Relaxed surfaces of W2O5 (C2/c)

Miller indices refer to the conventional cell with roughly a = 12.1 Å, b = 5.0 Å, c = 5.6 Å, beta = 105.5°. A slab's termination, or an adsorbate's site, needn't be the most stable one. Unless it was free, the lattice is the bulk crystal's, which may come from another functional.

A (100) slab (20 O and 8 W atoms), relaxed in r2SCAN with the first 12 atoms held:
28
Lattice="4.8244 0 0 0 5.4152 0 0 0 25.8348" pbc="T T F"
W 3.608 0.197 10.43
W 1.216 2.904 10.43
O 4.616 1.699 10.792
O 0.209 4.406 10.792
O 3.034 0.053 12.209
O 1.791 2.76 12.209
O 0.209 1.114 13.626
O 4.616 3.821 13.626
W 1.216 2.616 13.988
W 3.608 5.323 13.988
O 2.726 1.623 14.783
O 2.099 4.331 14.783
O 2.229 0.066 7.282
O 2.595 2.774 7.282
W 1.323 1.68 8.049
W 3.501 4.388 8.049
O 4.605 0.545 8.408
O 0.219 3.253 8.408
O 2.143 1.16 9.694
O 2.681 3.868 9.694
O 0.308 2.685 15.904
O 4.517 5.392 15.904
W 3.664 1.6 16.842
W 1.161 4.308 16.842
O 2.203 0.414 17.13
O 2.622 3.121 17.13
O 4.443 1.454 18.327
O 0.382 4.162 18.327
